Relaxed surfaces of Y3Pd12Bi (P4/mmm)

Miller indices refer to the conventional cell with roughly a = 4.1 Å, c = 16.5 Å. A slab's termination, or an adsorbate's site, needn't be the most stable one. Unless it was free, the lattice is the bulk crystal's, which may come from another functional.

A (114) slab (4 Bi, 48 Pd and 12 Y atoms), relaxed in r2SCAN:
64
Lattice="5.797 0 0 0 20.0424 0 0 0 22.4505" pbc="T T F"
Y 0 3.317 7.612
Bi 2.899 8.379 7.634
Y 0 13.359 7.645
Pd 1.436 0.812 7.734
Pd 4.361 0.812 7.734
Pd 2.899 3.354 7.732
Y 2.899 18.349 7.662
Pd 0 18.37 7.749
Pd 1.463 5.845 7.787
Pd 4.334 5.845 7.787
Pd 0 8.344 7.756
Pd 1.409 10.823 7.756
Pd 4.388 10.823 7.756
Pd 2.899 13.322 7.757
Pd 1.467 15.832 7.756
Pd 4.33 15.832 7.756
Y 2.899 1.627 10.007
Pd 0 1.688 10.034
Pd 1.435 4.138 10.008
Pd 4.362 4.138 10.008
Bi 0 6.653 10.012
Pd 0 11.666 10.026
Y 2.899 11.666 10.049
Pd 1.431 14.158 10.036
Pd 4.366 14.158 10.036
Y 0 16.681 10.046
Pd 2.899 16.707 10.041
Pd 1.465 19.184 10.035
Pd 4.332 19.184 10.035
Pd 2.899 6.667 10.099
Pd 1.462 9.122 10.062
Pd 4.335 9.122 10.062
Pd 1.437 2.537 12.389
Pd 4.36 2.537 12.389
Pd 0 4.992 12.351
Bi 2.899 5.005 12.438
Pd 1.463 7.521 12.442
Pd 4.334 7.521 12.442
Y 0 10.031 12.444
Pd 2.899 9.971 12.417
Pd 1.433 12.517 12.416
Pd 4.364 12.517 12.416
Pd 0 14.994 12.41
Y 2.899 15.02 12.404
Pd 1.468 17.543 12.415
Pd 4.329 17.543 12.415
Y 0 20.035 12.401
Pd 2.899 20.035 12.424
Pd 1.489 0.836 14.695
Pd 4.308 0.836 14.695
Pd 2.899 3.315 14.694
Pd 1.435 5.814 14.663
Pd 4.362 5.814 14.663
Pd 0 8.305 14.718
Pd 1.462 10.846 14.717
Pd 4.335 10.846 14.717
Pd 2.899 13.331 14.702
Pd 1.431 15.869 14.694
Pd 4.366 15.869 14.694
Pd 0 18.379 14.693
Bi 0 3.28 14.817
Y 2.899 8.341 14.838
Y 0 13.352 14.788
Y 2.899 18.342 14.805

A (114) slab with C added as an adsorbate (8 Bi, 1 C, 96 Pd and 24 Y atoms), relaxed in r2SCAN with the first 64 atoms held:
129
Lattice="11.5941 0 0 0 20.0424 0 0 0 22.4505" pbc="T T F"
Y 0 3.317 6.362
Y 5.797 3.317 6.362
Bi 2.899 8.379 6.384
Bi 8.696 8.379 6.384
Y 0 13.359 6.395
Y 5.797 13.359 6.395
Y 2.899 18.349 6.412
Y 8.696 18.349 6.412
Pd 1.436 0.812 6.484
Pd 4.361 0.812 6.484
Pd 7.233 0.812 6.484
Pd 10.158 0.812 6.484
Pd 2.899 3.354 6.482
Pd 8.696 3.354 6.482
Pd 1.463 5.845 6.537
Pd 4.334 5.845 6.537
Pd 7.26 5.845 6.537
Pd 10.131 5.845 6.537
Pd 0 8.344 6.506
Pd 5.797 8.344 6.506
Pd 1.409 10.823 6.506
Pd 4.388 10.823 6.506
Pd 7.206 10.823 6.506
Pd 10.185 10.823 6.506
Pd 2.899 13.322 6.507
Pd 8.696 13.322 6.507
Pd 1.467 15.832 6.506
Pd 4.33 15.832 6.506
Pd 7.264 15.832 6.506
Pd 10.127 15.832 6.506
Pd 0 18.37 6.499
Pd 5.797 18.37 6.499
Y 2.899 1.627 8.757
Y 8.696 1.627 8.757
Pd 0 1.688 8.784
Pd 5.797 1.688 8.784
Pd 1.435 4.138 8.758
Pd 4.362 4.138 8.758
Pd 7.232 4.138 8.758
Pd 10.159 4.138 8.758
Bi 0 6.653 8.762
Pd 2.899 6.667 8.849
Bi 5.797 6.653 8.762
Pd 8.696 6.667 8.849
Pd 1.462 9.122 8.812
Pd 4.335 9.122 8.812
Pd 7.259 9.122 8.812
Pd 10.132 9.122 8.812
Pd 0 11.666 8.776
Y 2.899 11.666 8.799
Pd 5.797 11.666 8.776
Y 8.696 11.666 8.799
Pd 1.431 14.158 8.786
Pd 4.366 14.158 8.786
Pd 7.228 14.158 8.786
Pd 10.163 14.158 8.786
Y 0 16.681 8.796
Pd 2.899 16.707 8.791
Y 5.797 16.681 8.796
Pd 8.696 16.707 8.791
Pd 1.465 19.184 8.785
Pd 4.332 19.184 8.785
Pd 7.262 19.184 8.785
Pd 10.129 19.184 8.785
Pd 1.436 2.534 11.138
Pd 4.361 2.534 11.138
Pd 7.234 2.533 11.141
Pd 10.157 2.533 11.141
Pd 0.001 4.987 11.099
Pd 5.796 4.987 11.099
Y 2.899 15.019 11.112
Y 8.696 15.026 11.146
Y 5.803 20.034 11.146
Y 11.588 20.034 11.146
Pd 2.899 0.002 11.167
Bi 2.899 5.004 11.18
Bi 8.696 5.002 11.178
Pd 1.465 7.518 11.193
Pd 4.332 7.518 11.193
Pd 7.259 7.513 11.19
Pd 10.133 7.513 11.19
Y 0.003 10.021 11.187
Pd 2.899 9.975 11.181
Y 5.794 10.021 11.187
Pd 8.696 9.963 11.164
Pd 1.43 12.525 11.173
Pd 4.367 12.525 11.173
Pd 7.238 12.508 11.156
Pd 10.153 12.508 11.156
Pd 0.011 14.982 11.167
Pd 5.786 14.982 11.167
Pd 1.481 17.539 11.173
Pd 4.316 17.539 11.173
Pd 7.258 17.535 11.179
Pd 10.134 17.535 11.179
Pd 8.696 20.028 11.178
Pd 7.282 0.839 13.448
Pd 10.11 0.839 13.448
Pd 1.476 0.858 13.446
Pd 4.321 0.858 13.446
Pd 2.899 3.32 13.443
Pd 8.696 3.309 13.449
Pd 1.436 5.808 13.412
Pd 4.361 5.808 13.412
Pd 7.235 5.804 13.41
Pd 10.156 5.804 13.41
Pd 1.328 15.927 13.444
Pd 4.469 15.927 13.444
Pd 0 8.296 13.468
Pd 5.797 8.296 13.468
Pd 1.434 10.814 13.495
Pd 4.363 10.814 13.495
Pd 7.267 10.817 13.469
Pd 10.124 10.817 13.469
Pd 2.899 13.208 13.45
Y 5.881 13.287 13.53
Pd 8.696 13.328 13.46
Y 11.51 13.287 13.53
Pd 7.26 15.848 13.471
Pd 10.132 15.848 13.471
Pd 5.803 18.406 13.467
Pd 11.588 18.406 13.467
Y 2.899 18.458 13.548
Bi 5.809 3.3 13.572
Bi 11.583 3.3 13.572
Y 2.899 8.321 13.598
Y 8.696 8.315 13.592
Y 8.696 18.35 13.57
C 2.899 15.021 14.048
